Relaxed structures from a DFT study of the aqueous oxidation of the Si-Sn bond of SiH3-SnH3 (a cluster model of SiGeSn) by peracetic acid; 3 further explicit waters, one-step oxidation

They can include metastable forms and fragments. Learned potentials proposed many of the starting structures.

The reactants' complex (2 C, 16 H, 6 O, 1 Si and 1 Sn atoms, singlet), relaxed in B3LYP-D4 in a continuum of water:
26
pbc="F F F"
Si -0.52 0.438 -2.721
Sn -1.578 -1.495 -1.387
O 0.748 0.45 2.598
O -0.627 0.742 2.336
C -0.818 1.459 1.206
C -2.265 1.802 1.037
O 0.079 1.785 0.456
O 0.926 -1.996 1.703
O 2.726 1.059 -0.019
O 2.394 -1.607 -0.538
H 0.906 0.633 -2.364
H -1.26 1.704 -2.488
H -0.597 0.117 -4.172
H -3.203 -1.738 -1.896
H -1.608 -1.213 0.302
H -0.73 -2.964 -1.659
H 3.281 1.175 0.767
H -2.906 1.241 1.727
H -2.381 2.882 1.223
H -2.552 1.6 -0.005
H 0.035 -2.245 1.409
H 1.459 -1.926 0.866
H 1.82 1.306 0.273
H 0.823 -0.508 2.26
H 3.255 -2.052 -0.522
H 2.593 -0.647 -0.395

The products' complex (2 C, 16 H, 6 O, 1 Si and 1 Sn atoms, singlet), relaxed in B3LYP-D4 in a continuum of water:
26
pbc="F F F"
Si -1.384 1.745 -1.139
Sn -1.051 -1.46 -2.217
O -1.408 0.117 -0.962
O 1.45 0.885 0.97
C 1.885 0.184 0.058
C 2.685 0.728 -1.09
O 1.694 -1.119 -0.004
O -2.038 -0.799 1.547
O 0.222 -2.262 1.796
O -0.492 1.015 2.954
H -2.475 2.205 -2.042
H -0.095 2.215 -1.71
H -1.58 2.37 0.193
H -0.919 -2.753 -1.124
H -2.443 -1.496 -3.202
H 0.375 -1.025 -3.039
H -1.876 -0.48 0.626
H 3.662 0.222 -1.128
H 2.161 0.502 -2.032
H 2.823 1.81 -0.987
H -1.652 -0.088 2.109
H -0.659 -1.8 1.744
H 1.128 -1.487 0.76
H 0.53 -2.118 2.705
H -0.759 1.946 2.936
H 0.218 0.942 2.278

A reactant or product on its own (6 H, 1 O, 1 Si and 1 Sn atoms, singlet), relaxed in B3LYP-D4 in a continuum of water:
9
pbc="F F F"
Si -0.213 1.474 -0.685
O 0.65 0.144 -0.306
Sn 0.302 -1.583 0.713
H 0.486 2.219 -1.765
H -0.366 2.387 0.483
H -1.581 1.127 -1.162
H 0.928 -1.27 2.266
H -1.391 -1.779 0.653
H 1.186 -2.719 -0.197
